Relaxed crystal structures

InSiPS (R3m), relaxed in r2SCAN+rVV10:
{"group": "R3m", "cell": {"a": 3.65, "c": 24.194}, "sites": [["In", "3a", 0, 0, 0], ["Si", "3a", 0, 0, 0.1073], ["P", "3a", 0, 0, 0.4803], ["S", "3a", 0, 0, 0.2796]]}

InSiAsS (R3m), relaxed in r2SCAN+rVV10:
{"group": "R3m", "cell": {"a": 3.754, "c": 24.184}, "sites": [["In", "3a", 0, 0, 0], ["Si", "3a", 0, 0, 0.1068], ["As", "3a", 0, 0, 0.8173], ["S", "3a", 0, 0, 0.2821]]}

InSiPSe (R3m), relaxed in r2SCAN+rVV10:
{"group": "R3m", "cell": {"a": 3.717, "c": 24.595}, "sites": [["In", "3a", 0, 0, 0], ["Si", "3a", 0, 0, 0.1051], ["P", "3a", 0, 0, 0.8102], ["Se", "3a", 0, 0, 0.2751]]}

InSiPS (P63mc), relaxed in r2SCAN+rVV10:
{"group": "P6_3mc", "cell": {"a": 3.658, "c": 16.074}, "sites": [["In", "2b", "1/3", "2/3", 0], ["Si", "2b", "1/3", "2/3", 0.1612], ["P", "2a", 0, 0, 0.2208], ["S", "2b", "1/3", "2/3", 0.4195]]}

InSiPSe (P63mc), relaxed in r2SCAN+rVV10:
{"group": "P6_3mc", "cell": {"a": 3.718, "c": 16.44}, "sites": [["In", "2b", "1/3", "2/3", 0], ["Si", "2b", "1/3", "2/3", 0.1573], ["P", "2a", 0, 0, 0.2146], ["Se", "2b", "1/3", "2/3", 0.413]]}

InGePS (P63mc), relaxed in r2SCAN+rVV10:
{"group": "P6_3mc", "cell": {"a": 3.725, "c": 16.052}, "sites": [["In", "2b", "1/3", "2/3", 0], ["Ge", "2b", "1/3", "2/3", 0.164], ["P", "2a", 0, 0, 0.2278], ["S", "2b", "1/3", "2/3", 0.4221]]}

InSiPS (Pmn21), relaxed in r2SCAN+rVV10:
{"group": "Pmn2_1", "cell": {"a": 3.703, "b": 10.056, "c": 4.454}, "sites": [["In", "2a", 0, 0.1478, 0], ["S", "2a", 0, 0.8999, 0.8789], ["Si", "2a", 0, 0.3907, 0.771], ["P", "2a", 0, 0.5963, -0.0332]]}

InSiPS (Pmn21), relaxed in r2SCAN+rVV10:
{"group": "Pmn2_1", "cell": {"a": 3.648, "b": 10.165, "c": 5.074}, "sites": [["In", "2a", 0, 0.8683, 0.926], ["S", "2a", 0, 0.2178, 0.0486], ["Si", "2a", 0, 0.4052, 0.881], ["P", "2a", 0, 0.5937, 0.1112]]}

InSiPS (Cmc21), relaxed in r2SCAN+rVV10:
{"group": "Cmc2_1", "cell": {"a": 3.663, "b": 19.609, "c": 5.069}, "sites": [["In", "4a", 0, 0.0594, 0], ["Si", "4a", 0, 0.2994, 0.0376], ["P", "4a", 0, 0.2018, 0.8071], ["S", "4a", 0, 0.3971, 0.8726]]}

InSiPS (P1), relaxed in r2SCAN+rVV10:
{"group": "P1", "cell": {"a": 5.967, "b": 6.232, "c": 10.045, "alpha": 98.94, "beta": 98.07, "gamma": 90.35}, "sites": [["In", "1a", 0, 0, 0], ["In", "1a", 0.1656, 0.6571, 0.7535], ["In", "1a", 0.5044, 0.4455, 0.984], ["In", "1a", 0.679, 0.1152, 0.7354], ["Si", "1a", 0.1155, 0.6162, 0.2663], ["Si", "1a", 0.161, 0.1701, 0.4688], ["Si", "1a", 0.6135, 0.9553, 0.2666], ["Si", "1a", 0.6637, 0.5086, 0.4682], ["P", "1a", 0.0437, 0.5115, 0.4602], ["P", "1a", 0.4994, 0.6128, 0.2743], ["P", "1a", 0.5409, 0.1622, 0.4587], ["P", "1a", 0.9979, 0.9618, 0.2763], ["S", "1a", 0.1239, 0.1077, 0.6631], ["S", "1a", 0.4872, 0.0167, 0.0715], ["S", "1a", 0.6266, 0.6596, 0.6649], ["S", "1a", 0.9847, 0.4631, 0.0697]]}
